Relaxed crystal structures

ThAsS (P4/nmm), relaxed in r2SCAN:
{"group": "P4/nmm", "origin": 2, "cell": {"a": 4.027, "c": 8.352}, "sites": [["As", "2a", 0.75, 0.25, 0], ["Th", "2c", 0.25, 0.25, 0.2786], ["S", "2c", 0.25, 0.25, 0.6321]]}

Ta4AsS (P4mm), relaxed in r2SCAN:
{"group": "P4mm", "cell": {"a": 3.349, "c": 9.38}, "sites": [["As", "1a", 0, 0, 0], ["Ta", "1b", 0.5, 0.5, 0.1226], ["Ta", "1a", 0, 0, 0.3035], ["Ta", "1b", 0.5, 0.5, 0.4685], ["Ta", "1a", 0, 0, 0.6541], ["S", "1b", 0.5, 0.5, 0.7495]]}

Ta8AsS (P4mm), relaxed in r2SCAN:
{"group": "P4mm", "cell": {"a": 3.332, "c": 16.008}, "sites": [["As", "1a", 0, 0, 0], ["Ta", "1b", 0.5, 0.5, 0.0725], ["Ta", "1a", 0, 0, 0.1778], ["Ta", "1b", 0.5, 0.5, 0.278], ["Ta", "1a", 0, 0, 0.3803], ["Ta", "1b", 0.5, 0.5, 0.4816], ["Ta", "1a", 0, 0, 0.5849], ["Ta", "1b", 0.5, 0.5, 0.6846], ["Ta", "1a", 0, 0, 0.7932], ["S", "1b", 0.5, 0.5, 0.8511]]}

Nb8AsS (P4mm), relaxed in r2SCAN:
{"group": "P4mm", "cell": {"a": 3.344, "c": 15.966}, "sites": [["As", "1a", 0, 0, 0], ["Nb", "1b", 0.5, 0.5, 0.0715], ["Nb", "1a", 0, 0, 0.1781], ["Nb", "1b", 0.5, 0.5, 0.2782], ["Nb", "1a", 0, 0, 0.3809], ["Nb", "1b", 0.5, 0.5, 0.4827], ["Nb", "1a", 0, 0, 0.5858], ["Nb", "1b", 0.5, 0.5, 0.6864], ["Nb", "1a", 0, 0, 0.7979], ["S", "1b", 0.5, 0.5, 0.8516]]}

Ta8AsS (Pmma), no spin, relaxed in r2SCAN:
{"group": "Pmma", "cell": {"a": 4.72, "b": 4.705, "c": 16.151}, "sites": [["Ta", "2e", 0.25, 0, 0.0503], ["Ta", "2e", 0.25, 0, 0.2512], ["Ta", "2e", 0.25, 0, 0.6434], ["Ta", "2e", 0.25, 0, 0.8483], ["Ta", "2f", 0.25, 0.5, 0.152], ["Ta", "2f", 0.25, 0.5, 0.3563], ["Ta", "2f", 0.25, 0.5, 0.7503], ["Ta", "2f", 0.25, 0.5, 0.95], ["As", "2e", 0.25, 0, 0.4294], ["S", "2f", 0.25, 0.5, 0.5863]]}

Ta8AsS (C2/m), relaxed in r2SCAN:
{"group": "C2/m", "cell": {"a": 17.278, "b": 3.331, "c": 12.521, "beta": 102.49}, "sites": [["Ta", "4i", 1.0017, 0, 0.1143], ["Ta", "4i", 0.1968, 0, 0.16], ["Ta", "4i", 0.3953, 0, 0.21], ["Ta", "4i", 0.5998, 0, 0.266], ["Ta", "4i", 0.8003, 0, 0.3232], ["Ta", "4i", 1, 0, 0.3675], ["Ta", "4i", 0.1999, 0, 0.4216], ["Ta", "4i", 0.4007, 0, 0.4748], ["S", "4i", 0.7943, 0, 0.1129], ["As", "4i", 0.5961, 0, 0.0316]]}

ScTa12As8S8 (R3m), relaxed in r2SCAN:
{"group": "R3m", "cell": {"a": 6.757, "c": 39.824}, "sites": [["Sc", "3a", 0, 0, 0.0024], ["Ta", "3a", 0, 0, 0.9199], ["Ta", "9b", 0.5025, 0.4975, 0.9206], ["Ta", "3a", 0, 0, 0.8333], ["Ta", "9b", 0.4997, 0.5003, 0.8333], ["Ta", "3a", 0, 0, 0.7463], ["Ta", "9b", 0.5011, 0.4989, 0.7461], ["S", "3a", 0, 0, 0.6261], ["S", "9b", 0.1668, 0.8332, 0.9592], ["As", "3a", 0, 0, 0.5431], ["As", "9b", 0.1672, 0.8328, 0.8767], ["As", "3a", 0, 0, 0.4566], ["As", "9b", 0.1672, 0.8328, 0.7898], ["S", "3a", 0, 0, 0.3741], ["S", "9b", 0.1636, 0.8364, 0.7073]]}

Ta12As9S8 (R3m), relaxed in r2SCAN:
{"group": "R3m", "cell": {"a": 6.757, "c": 40.382}, "sites": [["As", "3a", 0, 0, 0.0024], ["Ta", "3a", 0, 0, 0.9295], ["Ta", "9b", 0.5049, 0.4951, 0.9302], ["Ta", "3a", 0, 0, 0.8441], ["Ta", "9b", 0.499, 0.501, 0.844], ["Ta", "3a", 0, 0, 0.7577], ["Ta", "9b", 0.5009, 0.4991, 0.7579], ["S", "3a", 0, 0, 0.6358], ["S", "9b", 0.1714, 0.8286, 0.9682], ["As", "3a", 0, 0, 0.5531], ["As", "9b", 0.1669, 0.8331, 0.8873], ["As", "3a", 0, 0, 0.4684], ["As", "9b", 0.1664, 0.8336, 0.8014], ["S", "3a", 0, 0, 0.3865], ["S", "9b", 0.1673, 0.8327, 0.72]]}

ScTa27As18S18 (Cm), relaxed in r2SCAN:
{"group": "Cm", "cell": {"a": 17.507, "b": 10.108, "c": 13.435, "beta": 98.3}, "sites": [["Sc", "2a", 0.0011, 0, 0.0091], ["S", "2a", 0.1279, 0, 0.1211], ["S", "2a", 0.4579, 0, 0.1215], ["S", "2a", 0.7908, 0, 0.1218], ["S", "4b", 0.1253, 0.3344, 0.1218], ["S", "4b", 0.4565, 0.3286, 0.1211], ["S", "4b", 0.7916, 0.3336, 0.1216], ["Ta", "2a", 0.2506, 0, 0.2371], ["Ta", "2a", 0.5816, 0, 0.2359], ["Ta", "2a", 0.9144, 0, 0.237], ["Ta", "4b", 0.2488, 0.3329, 0.236], ["Ta", "4b", 0.5825, 0.3318, 0.237], ["Ta", "4b", 0.9145, 0.3362, 0.2371], ["As", "2a", 0.1523, 0, 0.3687], ["As", "2a", 0.4859, 0, 0.3705], ["As", "2a", 0.8189, 0, 0.3698], ["As", "4b", 0.1525, 0.3338, 0.3695], ["As", "4b", 0.4854, 0.3333, 0.3689], ["As", "4b", 0.819, 0.3329, 0.3704], ["Ta", "2a", 0.2776, 0, 0.4995], ["Ta", "2a", 0.6113, 0, 0.5], ["Ta", "2a", 0.9447, 0, 0.5002], ["Ta", "4b", 0.2778, 0.3336, 0.5001], ["Ta", "4b", 0.611, 0.3334, 0.4993], ["Ta", "4b", 0.9447, 0.333, 0.4998], ["As", "2a", 0.1812, 0, 0.6293], ["As", "2a", 0.5145, 0, 0.6299], ["As", "2a", 0.8474, 0, 0.6306], ["As", "4b", 0.1811, 0.3331, 0.6299], ["As", "4b", 0.515, 0.3325, 0.6304], ["As", "4b", 0.8477, 0.3338, 0.6294], ["Ta", "2a", 0.307, 0, 0.7633], ["Ta", "2a", 0.6405, 0, 0.7641], ["Ta", "2a", 0.9735, 0, 0.7605], ["Ta", "4b", 0.3067, 0.3309, 0.7632], ["Ta", "4b", 0.6418, 0.3341, 0.7633], ["Ta", "4b", 0.9727, 0.3349, 0.7632], ["S", "2a", 0.2093, 0, 0.8783], ["S", "2a", 0.5419, 0, 0.8778], ["S", "2a", 0.875, 0, 0.8782], ["S", "4b", 0.2087, 0.3332, 0.8779], ["S", "4b", 0.5422, 0.3327, 0.8782], ["S", "4b", 0.8751, 0.3341, 0.8782]]}

ScTa24As16S16 (Pm), relaxed in r2SCAN:
{"group": "Pm", "cell": {"a": 11.671, "b": 6.741, "c": 13.853, "beta": 106.25}, "sites": [["Sc", "1a", 0.003, 0, 0.0087], ["S", "1a", 0.3756, 0, 0.1215], ["S", "1a", 0.8694, 0, 0.1213], ["S", "1b", 0.3762, 0.5, 0.1218], ["S", "1b", 0.8732, 0.5, 0.1219], ["S", "2c", 0.1271, 0.2552, 0.1212], ["S", "2c", 0.6234, 0.2505, 0.1222], ["Ta", "1a", 0.2485, 0, 0.2372], ["Ta", "1a", 0.7431, 0, 0.2372], ["Ta", "1b", 0.2493, 0.5, 0.2377], ["Ta", "1b", 0.7451, 0.5, 0.2365], ["Ta", "2c", 0.4957, 0.2496, 0.2365], ["Ta", "2c", 0.9956, 0.252, 0.2372], ["As", "1a", 0.4579, 0, 0.3704], ["As", "1a", 0.9559, 0, 0.3687], ["As", "1b", 0.4582, 0.5, 0.3703], ["As", "1b", 0.956, 0.5, 0.3694], ["As", "2c", 0.2067, 0.2496, 0.3687], ["As", "2c", 0.7066, 0.2504, 0.3705], ["Ta", "1a", 0.3331, 0, 0.4993], ["Ta", "1a", 0.8337, 0, 0.5004], ["Ta", "1b", 0.3331, 0.5, 0.499], ["Ta", "1b", 0.8334, 0.5, 0.5003], ["Ta", "2c", 0.0834, 0.2495, 0.499], ["Ta", "2c", 0.5834, 0.2501, 0.5005], ["As", "1a", 0.0447, 0, 0.6298], ["As", "1a", 0.5426, 0, 0.6303], ["As", "1b", 0.0438, 0.5, 0.6291], ["As", "1b", 0.5423, 0.5, 0.6302], ["As", "2c", 0.2932, 0.2503, 0.6292], ["As", "2c", 0.793, 0.2508, 0.6306], ["Ta", "1a", 0.4206, 0, 0.7638], ["Ta", "1a", 0.9207, 0, 0.7603], ["Ta", "1b", 0.4202, 0.5, 0.7638], ["Ta", "1b", 0.9235, 0.5, 0.7624], ["Ta", "2c", 0.1712, 0.2532, 0.7627], ["Ta", "2c", 0.6692, 0.2496, 0.7632], ["S", "1a", 0.1268, 0, 0.878], ["S", "1a", 0.6247, 0, 0.878], ["S", "1b", 0.1268, 0.5, 0.8783], ["S", "1b", 0.6246, 0.5, 0.8778], ["S", "2c", 0.3753, 0.2501, 0.8777], ["S", "2c", 0.876, 0.2503, 0.8779]]}

Sc3As2 (Pnma), relaxed in r2SCAN:
{"group": "Pnma", "cell": {"a": 7.14, "b": 3.878, "c": 14.773}, "sites": [["Sc", "4c", 0.0037, 0.25, 0.396], ["Sc", "4c", 0.1629, 0.25, 0.7756], ["Sc", "4c", 0.862, 0.25, 0.931], ["As", "4c", 0.1227, 0.25, 0.206], ["As", "4c", 0.254, 0.25, 0.9564]]}

ScTa24As16S16 (Pm), relaxed in r2SCAN:
{"group": "Pm", "cell": {"a": 11.699, "b": 6.759, "c": 13.575, "beta": 106.58}, "sites": [["Ta", "1a", 0.001, 0, 0.003], ["S", "1a", 0.3698, 0, 0.1013], ["S", "1a", 0.8592, 0, 0.0995], ["S", "1b", 0.371, 0.5, 0.1016], ["S", "1b", 0.8663, 0.5, 0.1016], ["S", "2c", 0.122, 0.2586, 0.0994], ["S", "2c", 0.6171, 0.2508, 0.102], ["Ta", "1a", 0.2418, 0, 0.2175], ["Ta", "1a", 0.7364, 0, 0.2185], ["Ta", "1b", 0.2443, 0.5, 0.2185], ["Ta", "1b", 0.7391, 0.5, 0.2191], ["Ta", "2c", 0.4911, 0.2496, 0.219], ["Ta", "2c", 0.9899, 0.2503, 0.2171], ["As", "1a", 0.4526, 0, 0.3534], ["As", "1a", 0.9519, 0, 0.3528], ["As", "1b", 0.4535, 0.5, 0.3541], ["As", "1b", 0.9506, 0.5, 0.352], ["As", "2c", 0.2013, 0.2485, 0.3525], ["As", "2c", 0.7018, 0.2503, 0.3549], ["Ta", "1a", 0.33, 0, 0.486], ["Ta", "1a", 0.8299, 0, 0.4875], ["Ta", "1b", 0.3286, 0.5, 0.4853], ["Ta", "1b", 0.8289, 0.5, 0.4868], ["Ta", "2c", 0.0791, 0.2497, 0.4857], ["Ta", "2c", 0.5793, 0.249, 0.4872], ["As", "1a", 0.0416, 0, 0.6183], ["As", "1a", 0.5413, 0, 0.6211], ["As", "1b", 0.0396, 0.5, 0.6207], ["As", "1b", 0.5383, 0.5, 0.6184], ["As", "2c", 0.2897, 0.25, 0.6175], ["As", "2c", 0.7893, 0.2511, 0.6188], ["Ta", "1a", 0.4177, 0, 0.7549], ["Sc", "1a", 0.921, 0, 0.7595], ["Ta", "1b", 0.4168, 0.5, 0.7543], ["Ta", "1b", 0.9181, 0.5, 0.7572], ["Ta", "2c", 0.1713, 0.2536, 0.7559], ["Ta", "2c", 0.6665, 0.2544, 0.7567], ["S", "1a", 0.1293, 0, 0.8781], ["S", "1a", 0.622, 0, 0.8709], ["S", "1b", 0.1243, 0.5, 0.8713], ["S", "1b", 0.6203, 0.5, 0.8723], ["S", "2c", 0.3748, 0.2507, 0.8716], ["S", "2c", 0.8746, 0.2515, 0.879]]}

TaAs (P63/mmc), relaxed in r2SCAN:
{"group": "P6_3/mmc", "cell": {"a": 3.362, "c": 7.168}, "sites": [["As", "2a", 0, 0, 0], ["Ta", "2c", "1/3", "2/3", 0.25]]}
